Relaxed structures from a DFT study of an O vacancy near the interface of ZrO2/SiO2 on Si(001)

They can include metastable forms and reference structures, such as a clean host or a free molecule. Learned potentials proposed many of the starting structures, and made any amorphous part.

A periodic cell (H4O129Si122Zr33, charge +2), relaxed in r2SCAN:
288
Lattice="10.8885 0 0 0 10.8885 0 1.0815 -0.3679 38.1182" pbc="T T T"
O 2.845 2.752 0.211
Si 4.031 3.868 0.273
O 8.313 8.13 0.27
Si 9.458 9.28 0.262
Si 1.583 1.744 0.412
Si 2.001 7.045 0.364
Si 4.102 9.398 0.41
Si 7.197 6.974 0.493
Si 7.514 1.81 0.552
Si 9.189 3.595 0.596
Si 2.828 0.063 1.63
Si 0.243 8.153 1.571
Si 8.477 0.036 1.739
Si 5.677 2.79 1.673
Si 3.027 5.471 1.747
Si 8.312 5.387 1.815
Si 5.628 8.207 1.757
Si 0.091 2.775 1.873
Si 4.268 1.39 2.982
Si 9.779 6.802 3.006
Si 1.526 9.546 3.009
Si 1.557 4.164 3.076
Si 4.336 6.822 3.138
Si 7.028 9.582 3.052
Si 9.774 1.311 3.211
Si 6.923 4.116 3.172
Si 5.625 0.04 4.41
Si 2.924 2.746 4.407
Si 2.905 8.206 4.418
Si 8.395 8.174 4.397
Si 0.249 -0.04 4.519
Si 8.343 2.723 4.478
Si 0.205 5.495 4.468
Si 5.638 5.48 4.559
Si 1.595 1.383 5.813
Si 6.973 1.373 5.803
Si 4.246 4.095 5.818
Si 9.727 4.105 5.804
Si 7.046 6.847 5.83
Si 1.559 6.855 5.799
Si 9.726 9.508 5.81
Si 4.277 9.56 5.786
Si 8.352 0.004 7.148
Si 2.94 0.03 7.203
Si 0.206 2.739 7.179
Si 5.627 2.743 7.172
Si 2.902 5.481 7.167
Si 8.383 5.46 7.209
Si 5.648 8.205 7.182
Si 11.081 8.171 7.194
Si 9.701 1.366 8.506
Si 1.558 4.13 8.527
Si 6.986 4.089 8.531
Si 4.276 6.819 8.524
Si 1.552 9.538 8.529
Si 7.015 9.563 8.538
Si 4.303 1.398 8.555
Si 9.736 6.824 8.57
Si 11.036 -0.015 9.881
Si 5.683 0.05 9.918
Si 8.33 2.702 9.902
Si 2.948 2.8 9.892
Si 5.631 5.453 9.906
Si 11.101 5.464 9.932
Si 2.921 8.186 9.906
Si 8.351 8.187 9.924
Si 1.549 1.389 11.109
Si 9.678 4.094 11.204
Si 4.332 9.548 11.211
Si 4.311 4.119 11.329
Si 1.571 6.834 11.296
Si 6.968 6.825 11.256
Si 9.68 9.544 11.316
Si 7.008 1.371 11.359
Si 2.951 0.091 12.45
Si 11.051 2.677 12.475
Si 8.332 5.449 12.597
Si 2.977 5.533 12.691
Si 5.642 8.2 12.657
Si 11.058 8.175 12.664
Si 8.294 -0.058 12.777
Si 5.673 2.764 12.752
Si 1.508 4.07 13.755
Si 1.645 9.613 13.781
Si 9.76 1.344 13.939
Si 4.265 1.313 13.975
Si 9.645 6.806 13.996
Si 7.026 4.183 14.109
Si 4.288 6.943 14.127
Si 6.947 9.431 14.222
Si 2.607 2.534 15.108
Si 10.918 5.208 15.138
Si 0.527 0.217 15.192
Si 8.73 2.97 15.263
Si 3.227 8.782 15.301
Si 5.062 10.409 15.314
Si 6.082 6.002 15.384
Si 7.979 7.623 15.508
O 1.543 1.413 15.637
O 9.859 4.075 15.723
H 0.827 5.862 16.196
O 3.087 3.351 16.413
O 8.203 2.165 16.57
O 11.108 10.272 16.553
H 5.368 -0.034 16.701
O 2.378 8.653 16.719
O 5.387 5.692 16.833
O 8.615 7.845 17.021
Si 1.163 9.383 17.564
O 6.57 3.65 17.849
Si 2.653 3.419 17.984
O 10.034 5.876 18.026
Si 7.895 2.737 18.071
O 1.13 4.019 18.097
Si 5.428 4.753 18.157
Si 9.654 7.437 18.236
O 11.036 8.285 18.165
O 9.296 3.433 18.537
O 2.719 1.934 18.599
O 3.918 4.281 18.561
Si 10.553 4.482 18.706
O 1.863 10.307 18.681
O 7.398 1.573 19.041
O 6.008 5.606 19.386
Si 2.065 0.793 19.546
O 8.931 7.691 19.678
O 0.592 1.347 19.947
O 6.672 10.107 20.016
Si 7.545 0.573 20.303
O 10.78 4.748 20.265
O 9.151 0.302 20.416
O 2.956 0.55 20.862
Si 6.42 5.204 20.903
Si 10.4 1.054 21.098
O 7.867 4.544 21.128
Si 9.198 8.003 21.265
Zr 5.993 8.831 21.369
O 5.326 4.147 21.499
O 10.413 8.949 21.526
O 6.395 6.671 21.606
O 7.118 1.206 21.715
O 3.291 5.74 21.732
O 10.035 2.423 21.943
Zr 9.756 4.48 21.894
O 4.148 8.221 21.945
O 9.346 6.615 22.141
O 7.881 8.622 22.092
O 2.893 3.126 22.187
O 1.556 7.648 22.213
Si 3.93 4.347 22.259
O 11.031 0.27 22.373
Si 3.031 7.16 22.448
O 5.34 10.321 22.633
Zr 3.189 1.011 22.799
O 11.335 4.827 23.209
Zr 0.687 9.203 23.152
O 2.572 9.946 23.336
Zr 7.603 6.654 23.429
Zr 6.607 0.855 23.617
O 4.913 1.958 23.671
O 1.632 1.791 23.792
O 3.882 4.568 23.914
O 6.491 5.017 23.925
Zr 10.447 1.521 24.034
O 8.886 4.874 24.009
O 8.432 1.996 24.088
O 3.351 7.183 24.117
O 5.894 7.628 24.137
Zr 1.875 3.812 24.223
Zr 4.433 9.199 24.218
O 11.487 7.822 24.748
Zr 10.448 6.017 24.835
O 10.653 10.588 24.82
O 8.756 7.47 24.882
O 6.255 10.141 24.956
Zr 7.542 3.619 25.14
Zr 5.042 5.93 25.087
O 3.732 0.298 25.159
O 11.006 3.08 25.32
O 6.606 1.67 25.642
O 1.4 5.454 25.571
Zr 4.555 2.203 25.82
O 2.725 3.014 25.984
O 5.608 4.008 26.05
Zr 2.148 7.301 26.123
O 3.734 8.741 26.13
O 6.721 6.262 26.437
O 3.774 6.014 26.638
O 8.605 9.767 26.621
O 9.796 5.99 26.716
Zr 6.805 -0.237 26.857
Zr 8.307 7.591 26.891
Zr 10.525 10.408 26.896
O 1.483 0.782 26.99
O 8.015 3.739 27.05
O 1.296 9.118 26.993
Zr 3.045 10.457 27.014
O 9.938 1.461 27.131
Zr 0.946 2.734 27.231
O 4.729 0.872 27.461
O 6.493 8.815 27.691
Zr 6.512 4.902 28.021
O 9.989 7.955 28.134
O 1.874 6.842 28.186
O 7.286 1.112 28.321
O 10.41 3.918 28.334
O 2.265 3.743 28.448
Zr 8.912 2.47 28.545
O 4.914 3.647 28.59
Zr 3.365 5.458 28.633
O 8.037 6.179 28.688
Zr 9.976 5.87 28.884
O 5.216 6.379 28.998
O 2.826 9.644 28.994
O 10.629 10.339 29.02
Zr 0.856 8.519 29.119
Zr 5.614 1.853 29.351
O 0.874 1.873 29.529
Zr 5.79 8.319 29.542
O 7.308 3.446 29.563
O 5.411 10.481 29.825
O 3.721 1.488 30.039
O 11.051 6.976 30.287
Zr 2.339 2.95 30.36
O 9.239 1.844 30.468
O 2.858 5.11 30.531
O 7.406 8.211 30.557
Zr 3.587 10.338 30.675
Zr 10.888 0.48 30.759
O 9.558 4.64 30.927
O 0.993 9.38 31.044
O 4.44 8.467 31.091
O 5.858 2.471 31.427
Zr 7.927 3.233 31.571
O 1.955 0.887 31.796
O 1.06 3.678 31.872
Si 7.709 8.415 32.128
O 3.531 3.389 32.233
Si 10.586 4.507 32.152
O 7.077 4.936 32.261
Zr 11.171 7.898 32.307
O 9.173 7.871 32.423
O 9.879 0.051 32.477
O 2.421 7.221 32.454
O 7.438 9.959 32.514
Zr 2.529 5.185 32.637
Si 4.842 2.594 32.69
O 11.228 5.833 32.803
O 7.829 1.713 32.859
O 3.197 9.849 32.904
O 6.516 7.588 32.955
Si 8.407 0.235 33.116
O 4.26 1.133 33.119
Si 2.748 0.49 33.174
O 4.738 5.937 33.174
Zr 4.085 7.975 33.158
O 9.776 3.608 33.282
Si 6.384 5.939 33.282
O 5.446 3.317 34.034
O 11.219 8.72 34.142
O 1.923 0.792 34.504
O 2.405 5.197 34.623
O 7.198 5.829 34.703
O 8.268 0.055 34.75
Si 9.99 3.447 34.921
O 3.412 7.614 35.041
O 11.509 2.895 35.299
O 8.806 2.512 35.483
Si 5.116 2.797 35.545
O 9.646 4.912 35.513
O 9.261 7.471 35.468
Si 1.956 1.965 35.62
O 3.491 2.545 35.559
Si 2.429 6.453 35.628
Si 10.76 8.137 35.553
Si 7.818 1.246 35.735
O 6.205 1.58 35.733
Si 8.492 6.058 35.654
O 11.823 6.994 35.984
O 5.437 3.805 36.809
O 10.793 9.233 36.805
O 1.861 1.272 37.101
O 2.865 5.869 37.105
O 7.862 6 37.169
O 8.146 0.776 37.254
H 5.827 9.599 37.319
H 10.789 3.678 37.411
O 4.096 7.89 38.094

A periodic cell (H4O129Si122Zr33), relaxed in r2SCAN:
288
Lattice="10.8885 0 0 0 10.8885 0 1.0815 -0.3679 38.1182" pbc="T T T"
O 2.855 2.733 0.162
O 8.315 8.116 0.221
Si 4.037 3.855 0.303
Si 9.46 9.27 0.293
Si 1.594 1.733 0.434
Si 2 7.043 0.404
Si 4.097 9.384 0.437
Si 7.198 6.972 0.517
Si 7.512 1.798 0.589
Si 9.182 3.579 0.625
Si 2.824 0.051 1.633
Si 0.239 8.146 1.57
Si 8.481 0.021 1.742
Si 5.674 2.78 1.674
Si 3.031 5.46 1.744
Si 8.306 5.385 1.817
Si 5.629 8.195 1.763
Si 0.102 2.764 1.872
Si 4.267 1.378 2.997
Si 9.778 6.794 3.023
Si 1.527 9.533 3.023
Si 1.558 4.157 3.093
Si 7.027 9.573 3.071
Si 9.783 1.298 3.218
Si 6.925 4.105 3.181
Si 4.34 6.806 3.153
Si 5.622 0.027 4.408
Si 2.923 2.737 4.4
Si 2.908 8.191 4.411
Si 8.394 8.165 4.395
Si 8.346 2.708 4.466
Si 0.209 5.489 4.464
Si 0.253 10.839 4.519
Si 5.644 5.47 4.559
Si 1.601 1.374 5.819
Si 6.974 1.365 5.805
Si 4.245 4.083 5.822
Si 9.728 4.093 5.805
Si 1.56 6.848 5.807
Si 7.051 6.838 5.841
Si 4.277 9.545 5.793
Si 9.726 9.499 5.816
Si 8.353 -0.004 7.137
Si 2.942 0.019 7.194
Si 0.207 2.73 7.166
Si 5.628 2.733 7.161
Si 8.389 5.449 7.199
Si 2.903 5.472 7.156
Si 5.649 8.195 7.174
Si 11.083 8.163 7.186
Si 9.704 1.357 8.504
Si 1.56 4.121 8.523
Si 6.988 4.079 8.529
Si 4.275 6.808 8.525
Si 1.552 9.53 8.53
Si 7.018 9.556 8.538
Si 4.307 1.388 8.553
Si 9.741 6.814 8.571
Si 5.687 0.042 9.904
Si 11.04 -0.02 9.867
Si 8.332 2.695 9.883
Si 2.95 2.791 9.874
Si 5.633 5.444 9.889
Si 11.105 5.455 9.92
Si 2.922 8.176 9.891
Si 8.355 8.18 9.909
Si 1.551 1.385 11.105
Si 9.682 4.082 11.198
Si 6.971 6.816 11.247
Si 4.33 9.545 11.205
Si 4.311 4.111 11.32
Si 1.574 6.826 11.292
Si 9.684 9.538 11.31
Si 7.013 1.365 11.351
Si 2.954 0.084 12.428
Si 11.051 2.672 12.456
Si 8.335 5.445 12.572
Si 5.643 8.192 12.635
Si 11.065 8.173 12.645
Si 5.676 2.758 12.729
Si 2.981 5.525 12.675
Si 8.301 -0.059 12.758
Si 1.513 4.057 13.749
Si 1.647 9.615 13.778
Si 9.764 1.344 13.939
Si 4.266 1.309 13.96
Si 9.649 6.8 13.979
Si 7.032 4.177 14.094
Si 4.296 6.934 14.12
Si 6.949 9.427 14.203
Si 2.614 2.52 15.086
Si 10.914 5.2 15.11
Si 0.534 0.221 15.171
Si 8.732 2.976 15.233
Si 3.233 8.772 15.273
Si 5.062 10.397 15.286
Si 6.092 5.997 15.354
Si 7.981 7.619 15.478
O 1.552 1.409 15.656
O 9.856 4.079 15.736
H 0.814 5.853 16.178
O 3.103 3.336 16.406
O 8.205 2.179 16.563
O 11.11 10.285 16.554
H 5.356 -0.049 16.68
O 2.388 8.656 16.714
O 5.418 5.682 16.829
O 8.613 7.836 17.017
Si 1.169 9.387 17.535
O 6.575 3.637 17.91
Si 2.667 3.415 17.963
Si 7.912 2.733 18.057
O 1.143 4.013 18.106
Si 5.434 4.755 18.146
O 10.044 5.879 18.052
Si 9.66 7.445 18.214
O 11.04 8.295 18.165
O 2.729 1.939 18.612
O 9.306 3.428 18.555
O 3.924 4.282 18.559
Si 10.565 4.477 18.693
O 1.863 10.3 18.684
O 7.442 1.551 19.032
O 5.995 5.613 19.393
Si 2.067 0.787 19.529
O 8.944 7.7 19.678
O 0.596 1.344 19.952
O 6.682 10.106 20.029
Si 7.558 0.575 20.303
O 10.791 4.73 20.266
O 9.157 0.285 20.46
O 2.951 0.549 20.862
Si 6.417 5.199 20.898
Si 10.415 1.048 21.106
O 7.866 4.547 21.142
Si 9.205 7.997 21.259
Zr 6.001 8.819 21.36
O 5.329 4.141 21.508
O 6.39 6.661 21.616
O 10.41 8.947 21.557
O 7.113 1.216 21.71
O 3.295 5.739 21.742
Zr 9.765 4.476 21.879
O 10.046 2.415 21.959
O 4.154 8.221 21.965
O 9.353 6.609 22.141
O 7.882 8.607 22.093
O 2.89 3.127 22.195
O 1.562 7.646 22.226
Si 3.932 4.344 22.264
O 11.061 0.271 22.381
Si 3.037 7.158 22.46
O 5.356 10.309 22.632
Zr 3.184 1.006 22.787
O 11.336 4.82 23.217
Zr 0.693 9.203 23.166
O 2.583 9.944 23.346
Zr 7.609 6.641 23.425
Zr 6.61 0.854 23.61
O 4.912 1.948 23.668
O 1.642 1.789 23.806
O 3.887 4.562 23.921
O 6.494 5.008 23.933
Zr 10.455 1.52 24.039
O 8.889 4.87 24.02
O 8.438 1.988 24.093
O 3.357 7.177 24.128
O 5.902 7.618 24.15
Zr 1.879 3.809 24.231
Zr 4.445 9.194 24.22
Zr 10.451 6.014 24.839
O 11.491 7.82 24.76
O 10.656 10.585 24.826
O 8.756 7.464 24.885
O 6.266 10.139 24.958
Zr 7.547 3.614 25.146
Zr 5.048 5.924 25.096
O 3.743 0.29 25.172
O 11.012 3.073 25.33
O 6.608 1.668 25.64
O 1.404 5.452 25.576
Zr 4.558 2.193 25.82
O 2.732 3.012 25.993
O 5.613 4.002 26.058
Zr 2.156 7.296 26.134
O 3.741 8.736 26.135
O 6.726 6.259 26.446
O 3.779 6.009 26.644
O 8.611 9.764 26.628
O 9.803 5.991 26.72
Zr 6.811 -0.236 26.86
Zr 8.314 7.587 26.896
Zr 10.533 10.403 26.908
O 1.492 0.776 26.993
O 1.306 9.114 27.002
Zr 3.054 10.45 27.024
O 9.945 1.455 27.142
O 8.022 3.738 27.053
Zr 0.955 2.728 27.246
O 4.737 0.871 27.466
O 6.493 8.821 27.695
Zr 6.52 4.899 28.032
O 9.996 7.956 28.138
O 1.888 6.843 28.194
O 7.293 1.115 28.323
O 10.417 3.919 28.336
O 2.273 3.742 28.453
Zr 8.921 2.47 28.557
O 4.923 3.652 28.602
Zr 3.375 5.455 28.648
O 8.044 6.18 28.693
Zr 9.984 5.869 28.898
O 5.226 6.38 29.002
O 2.836 9.647 29.006
O 10.637 10.337 29.026
Zr 0.864 8.517 29.134
Zr 5.622 1.854 29.366
O 0.882 1.873 29.527
O 7.32 3.448 29.568
Zr 5.789 8.323 29.553
O 5.423 10.493 29.838
O 3.725 1.492 30.035
O 11.063 6.969 30.286
Zr 2.343 2.952 30.372
O 9.252 1.846 30.469
O 2.866 5.106 30.536
O 7.407 8.211 30.558
Zr 3.598 10.345 30.692
Zr 10.897 0.479 30.771
O 9.568 4.645 30.924
O 4.444 8.473 31.093
O 0.992 9.379 31.052
O 5.859 2.483 31.43
Zr 7.934 3.239 31.588
O 1.959 0.887 31.794
O 1.062 3.676 31.876
Si 7.715 8.409 32.133
O 3.533 3.386 32.239
Si 10.589 4.508 32.159
O 7.078 4.942 32.258
Zr 11.181 7.902 32.34
O 9.181 7.863 32.407
O 9.882 0.053 32.478
O 2.428 7.218 32.457
O 7.449 9.953 32.514
Si 4.846 2.594 32.703
Zr 2.535 5.182 32.664
O 7.828 1.703 32.838
O 11.235 5.833 32.805
O 3.192 9.846 32.902
O 6.521 7.587 32.957
Si 8.411 0.233 33.127
O 4.266 1.119 33.09
Si 2.749 0.49 33.182
O 4.743 5.938 33.176
Zr 4.085 7.972 33.185
O 9.769 3.61 33.277
Si 6.39 5.937 33.295
O 5.451 3.31 34.041
O 11.204 8.73 34.151
O 1.923 0.792 34.503
O 2.418 5.205 34.63
O 7.203 5.825 34.704
O 8.266 0.059 34.752
Si 9.989 3.445 34.932
O 3.409 7.611 35.038
O 11.513 2.89 35.277
O 9.255 7.47 35.446
O 3.491 2.542 35.526
O 8.795 2.51 35.456
O 9.647 4.915 35.5
Si 1.959 1.959 35.638
Si 5.119 2.795 35.57
Si 10.749 8.145 35.578
O 6.204 1.568 35.721
Si 8.491 6.059 35.678
Si 2.428 6.452 35.66
Si 7.818 1.242 35.759
O 11.813 6.986 35.951
O 5.443 3.801 36.816
O 10.799 9.23 36.816
O 1.868 1.264 37.101
O 2.856 5.876 37.119
O 7.859 5.997 37.175
O 8.161 0.781 37.26
H 5.826 9.585 37.341
H 10.752 3.631 37.415
O 4.096 7.879 38.081

A periodic cell (H4O129Si122Zr33), relaxed in HSE06:
288
Lattice="10.8885 0 0 0 10.8885 0 1.0815 -0.3679 38.1182" pbc="T T T"
O 2.853 2.717 0.18
O 8.316 8.107 0.239
Si 4.032 3.839 0.308
Si 9.459 9.258 0.293
Si 1.593 1.718 0.437
Si 2 7.044 0.394
Si 7.196 6.967 0.52
Si 4.096 9.383 0.454
Si 7.504 1.79 0.597
Si 9.169 3.565 0.645
Si 2.82 0.046 1.648
Si 0.237 8.137 1.571
Si 8.476 0.009 1.74
Si 5.667 2.77 1.683
Si 3.023 5.452 1.736
Si 8.297 5.378 1.825
Si 5.626 8.186 1.769
Si 0.097 2.75 1.873
Si 4.262 1.372 3.007
Si 9.774 6.787 3.023
Si 1.52 9.524 3.027
Si 1.552 4.15 3.089
Si 7.024 9.565 3.073
Si 9.776 1.287 3.216
Si 6.916 4.098 3.186
Si 4.333 6.794 3.151
Si 5.619 0.019 4.409
Si 2.917 2.734 4.401
Si 2.903 8.182 4.41
Si 8.392 8.157 4.395
Si 8.341 2.7 4.462
Si 0.204 5.48 4.462
Si 0.246 10.83 4.52
Si 5.635 5.462 4.561
Si 1.594 1.368 5.816
Si 6.97 1.358 5.803
Si 4.239 4.077 5.824
Si 9.723 4.085 5.8
Si 1.555 6.84 5.803
Si 7.045 6.832 5.838
Si 4.272 9.538 5.79
Si 9.72 9.492 5.817
Si 8.348 -0.009 7.134
Si 2.938 0.014 7.188
Si 5.624 2.726 7.157
Si 11.09 2.724 7.162
Si 8.384 5.442 7.194
Si 2.897 5.467 7.154
Si 5.645 8.189 7.17
Si 11.079 8.155 7.183
Si 4.302 1.382 8.549
Si 9.699 1.352 8.499
Si 1.554 4.115 8.518
Si 6.983 4.073 8.523
Si 4.27 6.805 8.519
Si 1.548 9.525 8.524
Si 7.013 9.551 8.532
Si 9.736 6.807 8.565
Si 5.682 0.037 9.898
Si 11.035 -0.026 9.858
Si 8.327 2.69 9.877
Si 2.945 2.786 9.867
Si 5.627 5.439 9.879
Si 11.101 5.45 9.914
Si 2.919 8.174 9.885
Si 8.351 8.175 9.9
Si 1.546 1.379 11.094
Si 9.678 4.078 11.19
Si 6.964 6.811 11.235
Si 4.327 9.54 11.2
Si 7.008 1.361 11.344
Si 4.306 4.109 11.311
Si 1.571 6.823 11.284
Si 9.681 9.533 11.298
Si 2.95 0.082 12.418
Si 11.047 2.665 12.443
Si 8.329 5.444 12.557
Si 5.641 8.184 12.626
Si 11.061 8.169 12.633
Si 8.298 -0.066 12.746
Si 5.67 2.757 12.718
Si 2.982 5.526 12.667
Si 1.511 4.055 13.73
Si 1.645 9.61 13.765
Si 4.261 1.309 13.947
Si 9.757 1.338 13.927
Si 9.642 6.798 13.963
Si 7.027 4.179 14.078
Si 4.298 6.934 14.118
Si 6.95 9.417 14.188
Si 2.607 2.522 15.074
Si 10.903 5.192 15.084
Si 0.531 0.217 15.152
Si 8.72 2.972 15.218
Si 6.099 5.997 15.35
Si 3.236 8.778 15.259
Si 5.064 10.393 15.26
Si 7.986 7.619 15.474
O 1.545 1.408 15.621
O 9.844 4.075 15.703
H 0.795 5.836 16.164
O 3.07 3.333 16.403
O 11.122 10.295 16.544
O 8.195 2.186 16.553
H 5.362 -0.058 16.654
O 2.404 8.681 16.707
O 5.446 5.675 16.83
O 8.625 7.836 17.011
Si 1.182 9.404 17.527
O 6.559 3.613 17.916
Si 7.91 2.731 18.049
Si 2.653 3.426 17.961
O 1.137 4.034 18.123
Si 5.436 4.747 18.145
O 10.059 5.9 18.066
O 11.052 8.311 18.15
Si 9.673 7.463 18.214
O 9.294 3.452 18.531
O 3.919 4.289 18.538
O 2.707 1.956 18.622
Si 10.555 4.489 18.7
O 1.864 10.316 18.684
O 7.468 1.548 19.035
O 5.998 5.589 19.402
Si 2.053 0.801 19.536
O 8.976 7.727 19.685
O 0.576 1.336 19.961
O 6.677 10.116 20.048
Si 7.55 0.584 20.319
O 10.75 4.716 20.279
O 9.144 0.291 20.504
O 2.932 0.583 20.874
Si 6.401 5.199 20.916
Si 10.409 1.056 21.128
O 7.844 4.547 21.187
Si 9.201 7.996 21.275
Zr 6 8.822 21.366
O 5.299 4.162 21.528
O 6.375 6.666 21.621
O 10.386 8.949 21.631
O 7.089 1.231 21.717
O 3.275 5.768 21.764
Zr 9.745 4.483 21.898
O 10.043 2.423 21.981
O 4.162 8.24 21.972
O 9.335 6.601 22.145
O 7.868 8.588 22.094
O 2.866 3.162 22.227
O 1.571 7.695 22.239
Si 3.908 4.375 22.286
O 11.065 0.287 22.4
Si 3.038 7.193 22.473
O 5.404 10.283 22.657
Zr 3.14 1.039 22.795
O 11.3 4.817 23.243
Zr 0.702 9.23 23.189
Zr 7.592 6.65 23.43
O 2.597 9.974 23.352
Zr 6.592 0.871 23.611
O 4.878 1.928 23.663
O 1.619 1.823 23.808
O 3.867 4.592 23.939
O 6.481 5.029 23.949
Zr 10.446 1.547 24.047
O 8.869 4.892 24.038
O 8.425 2.006 24.106
O 3.358 7.213 24.139
O 5.895 7.626 24.168
Zr 4.448 9.216 24.233
Zr 1.862 3.834 24.258
Zr 10.436 6.041 24.839
O 11.481 7.843 24.764
O 10.652 10.626 24.838
O 8.74 7.464 24.889
O 6.244 10.172 24.984
Zr 7.523 3.631 25.149
Zr 5.043 5.938 25.109
O 3.723 0.309 25.199
O 11.016 3.071 25.353
O 6.58 1.697 25.62
O 1.387 5.487 25.566
Zr 4.541 2.194 25.812
O 2.721 3.024 25.995
O 5.597 4.018 26.062
Zr 2.151 7.32 26.136
O 3.718 8.766 26.138
O 6.714 6.277 26.458
O 3.763 6.035 26.639
O 8.614 9.778 26.635
O 9.797 6.014 26.717
Zr 6.82 -0.226 26.867
Zr 8.313 7.593 26.896
Zr 10.534 10.431 26.91
O 1.485 0.789 27.001
O 8 3.756 27.047
O 1.293 9.133 27.008
Zr 3.041 10.469 27.037
O 9.946 1.47 27.167
Zr 0.95 2.732 27.263
O 4.722 0.904 27.464
O 6.504 8.845 27.7
Zr 6.514 4.919 28.027
O 9.986 7.952 28.145
O 1.906 6.879 28.19
O 7.272 1.147 28.304
O 10.402 3.931 28.331
Zr 8.902 2.494 28.545
O 2.263 3.767 28.453
O 4.925 3.683 28.612
Zr 3.371 5.476 28.642
O 8.042 6.187 28.682
Zr 9.974 5.88 28.886
O 5.216 6.405 28.987
O 2.808 9.688 29.021
O 10.637 10.345 29.012
Zr 0.844 8.525 29.128
Zr 5.612 1.886 29.351
O 0.898 1.886 29.53
Zr 5.789 8.339 29.545
O 7.312 3.462 29.564
O 5.415 10.502 29.809
O 3.736 1.517 30.038
O 11.06 6.964 30.263
O 9.25 1.856 30.435
Zr 2.35 2.97 30.361
O 2.875 5.112 30.521
O 7.394 8.233 30.551
Zr 10.894 0.488 30.75
Zr 3.618 10.368 30.679
O 9.565 4.634 30.938
O 0.932 9.372 31.043
O 4.451 8.497 31.075
O 5.861 2.494 31.421
Zr 7.931 3.249 31.572
O 1.956 0.874 31.775
O 1.078 3.691 31.857
Si 7.723 8.424 32.12
O 3.537 3.406 32.222
Si 10.599 4.502 32.158
O 7.087 4.937 32.271
Zr 11.174 7.896 32.327
O 2.435 7.224 32.437
O 9.187 7.874 32.376
O 9.889 0.09 32.455
O 7.47 9.967 32.507
Zr 2.538 5.194 32.642
Si 4.842 2.605 32.689
O 7.841 1.721 32.814
O 11.25 5.835 32.781
O 6.537 7.597 32.945
O 3.206 9.854 32.877
Si 8.424 0.255 33.112
O 4.255 1.132 33.063
Si 2.746 0.491 33.163
O 4.759 5.962 33.158
Zr 4.083 7.976 33.159
O 9.808 3.608 33.29
Si 6.404 5.952 33.29
O 5.436 3.305 34.038
O 11.189 8.718 34.133
O 1.928 0.795 34.487
O 2.44 5.229 34.601
O 8.279 0.078 34.735
O 7.21 5.843 34.703
Si 10.008 3.444 34.942
O 3.425 7.63 35.01
O 11.528 2.886 35.3
O 3.498 2.522 35.532
O 8.816 2.506 35.456
O 9.645 4.909 35.509
O 9.268 7.46 35.45
Si 1.968 1.942 35.641
Si 5.122 2.784 35.566
Si 2.451 6.47 35.635
Si 10.757 8.139 35.569
O 6.22 1.571 35.705
Si 8.495 6.057 35.682
Si 7.832 1.248 35.754
O 11.837 6.996 35.929
O 5.439 3.777 36.823
O 10.801 9.212 36.817
O 1.883 1.238 37.099
O 2.875 5.899 37.097
O 7.862 6 37.175
O 8.16 0.792 37.258
H 10.726 3.615 37.431
H 5.824 9.589 37.362
O 4.091 7.888 38.098
